Relaxed crystal structures

Cu2HgSnSe2S2 (C2), relaxed in HSE06:
{"group": "C2", "cell": {"a": 12.58, "b": 5.74, "c": 5.756, "beta": 116.76}, "sites": [["Cu", "4c", 0.2502, 0, 0.2793], ["Hg", "2a", 0, 0.499, 0], ["Sn", "2b", 0, 0.0119, 0.5], ["Se", "4c", 0.1416, 0.7634, 0.881], ["S", "4c", 0.1344, 0.2435, 0.3934]]}

Ni2CuSn (Fm-3m), relaxed in HSE06:
{"group": "Fm-3m", "cell": {"a": 5.925}, "sites": [["Sn", "4a", 0, 0, 0], ["Cu", "4b", 0.5, 0.5, 0.5], ["Ni", "8c", 0.25, 0.25, 0.25]]}

Cu2NiSn (F-43m), relaxed in HSE06:
{"group": "F-43m", "cell": {"a": 6.023}, "sites": [["Sn", "4a", 0, 0, 0], ["Cu", "4b", 0.5, 0.5, 0.5], ["Ni", "4c", 0.25, 0.25, 0.25], ["Cu", "4d", 0.75, 0.75, 0.75]]}

MgNiCuSn (F-43m), relaxed in HSE06:
{"group": "F-43m", "cell": {"a": 6.227}, "sites": [["Sn", "4a", 0, 0, 0], ["Mg", "4b", 0.5, 0.5, 0.5], ["Ni", "4c", 0.25, 0.25, 0.25], ["Cu", "4d", 0.75, 0.75, 0.75]]}

Cu2NiSn (Pmn21), relaxed in HSE06:
{"group": "Pmn2_1", "cell": {"a": 4.339, "b": 4.51, "c": 5.571}, "sites": [["Sn", "2a", 0, 0.6905, 0], ["Cu", "2a", 0, 0.7015, 0.4977], ["Ni", "2a", 0, 0.1917, 0.25], ["Cu", "2a", 0, 0.1781, 0.7488]]}

NiCu5SnGe (Pm), relaxed in HSE06:
{"group": "Pm", "cell": {"a": 4.494, "b": 4.241, "c": 5.552, "beta": 89.86}, "sites": [["Sn", "1a", 0.69, 0, 0], ["Cu", "1a", 0.6778, 0, 0.4925], ["Ni", "1a", 0.1877, 0, 0.2568], ["Cu", "1a", 0.1793, 0, 0.7255], ["Ge", "1b", 0.3146, 0.5, 0.4737], ["Cu", "1b", 0.3041, 0.5, -0.0113], ["Cu", "1b", 0.8271, 0.5, 0.7256], ["Cu", "1b", 0.8298, 0.5, 0.2554]]}

NiCuZnSn (F-43m), relaxed in r2SCAN:
{"group": "F-43m", "cell": {"a": 6.079}, "sites": [["Sn", "4a", 0, 0, 0], ["Zn", "4b", 0.5, 0.5, 0.5], ["Ni", "4c", 0.25, 0.25, 0.25], ["Cu", "4d", 0.75, 0.75, 0.75]]}

Ni2Cu2Zn3Sn (P-4m2), relaxed in HSE06:
{"group": "P-4m2", "cell": {"a": 4.17, "c": 6.133}, "sites": [["Sn", "1a", 0, 0, 0], ["Zn", "1b", 0.5, 0.5, 0], ["Zn", "1c", 0.5, 0.5, 0.5], ["Zn", "1d", 0, 0, 0.5], ["Ni", "2g", 0, 0.5, 0.2573], ["Cu", "2g", 0, 0.5, 0.7301]]}

TiNiCuSn (F-43m), relaxed in r2SCAN:
{"group": "F-43m", "cell": {"a": 6.136}, "sites": [["Sn", "4a", 0, 0, 0], ["Ti", "4b", 0.5, 0.5, 0.5], ["Ni", "4c", 0.25, 0.25, 0.25], ["Cu", "4d", 0.75, 0.75, 0.75]]}

VCu5Sn2 (Pm), relaxed in HSE06:
{"group": "Pm", "cell": {"a": 4.87, "b": 4.366, "c": 5.654, "beta": 91.13}, "sites": [["Sn", "1a", 0.68, 0, 0], ["Cu", "1a", 0.7078, 0, 0.506], ["V", "1a", 0.1843, 0, 0.2535], ["Cu", "1a", 0.1756, 0, 0.759], ["Sn", "1b", 0.3658, 0.5, 0.5237], ["Cu", "1b", 0.3187, 0.5, 0.0118], ["Cu", "1b", 0.8765, 0.5, 0.7504], ["Cu", "1b", 0.8436, 0.5, 0.2622]]}

Ni2Cu3Zn4Sn (R3m), relaxed in HSE06:
{"group": "R3m", "cell": {"a": 4.203, "c": 26.161}, "sites": [["Sn", "3a", 0, 0, 0], ["Cu", "3a", 0, 0, 0.1009], ["Zn", "3a", 0, 0, 0.1949], ["Cu", "3a", 0, 0, 0.293], ["Zn", "3a", 0, 0, 0.4029], ["Ni", "3a", 0, 0, 0.4981], ["Zn", "3a", 0, 0, 0.5929], ["Ni", "3a", 0, 0, 0.6977], ["Zn", "3a", 0, 0, 0.7973], ["Cu", "3a", 0, 0, 0.8941]]}

Ni2Cu2Zn3Sn (Pn-3m), relaxed in r2SCAN:
{"group": "Pn-3m", "origin": 1, "cell": {"a": 5.933}, "sites": [["Sn", "2a", 0, 0, 0], ["Ni", "4b", 0.25, 0.25, 0.25], ["Cu", "4c", 0.75, 0.75, 0.75], ["Zn", "6d", 0, 0.5, 0.5]]}

Ni2Cu2Zn3Sn (I-42d), relaxed in HSE06:
{"group": "I-42d", "cell": {"a": 6.007, "c": 11.81}, "sites": [["Sn", "4a", 0, 0, 0], ["Zn", "4b", 0, 0, 0.5], ["Zn", "8c", 0, 0, 0.2491], ["Ni", "8d", 0.259, 0.25, 0.125], ["Cu", "8d", 0.7279, 0.25, 0.125]]}

Ni2Cu2Zn3Sn (R-3m), relaxed in HSE06:
{"group": "R-3m", "cell": {"a": 4.199, "c": 20.89}, "sites": [["Sn", "3a", 0, 0, 0], ["Cu", "6c", 0, 0, 0.1282], ["Zn", "6c", 0, 0, 0.2498], ["Ni", "6c", 0, 0, 0.3769], ["Zn", "3b", 0, 0, 0.5]]}

Ni2Cu2Zn3Sn (P63/mmc), relaxed in HSE06:
{"group": "P6_3/mmc", "cell": {"a": 4.111, "c": 14.937}, "sites": [["Sn", "2c", "1/3", "2/3", 0.25], ["Ni", "4e", 0, 0, 0.1659], ["Zn", "4f", "1/3", "2/3", 0.614], ["Cu", "4f", "1/3", "2/3", 0.067], ["Zn", "2a", 0, 0, 0]]}
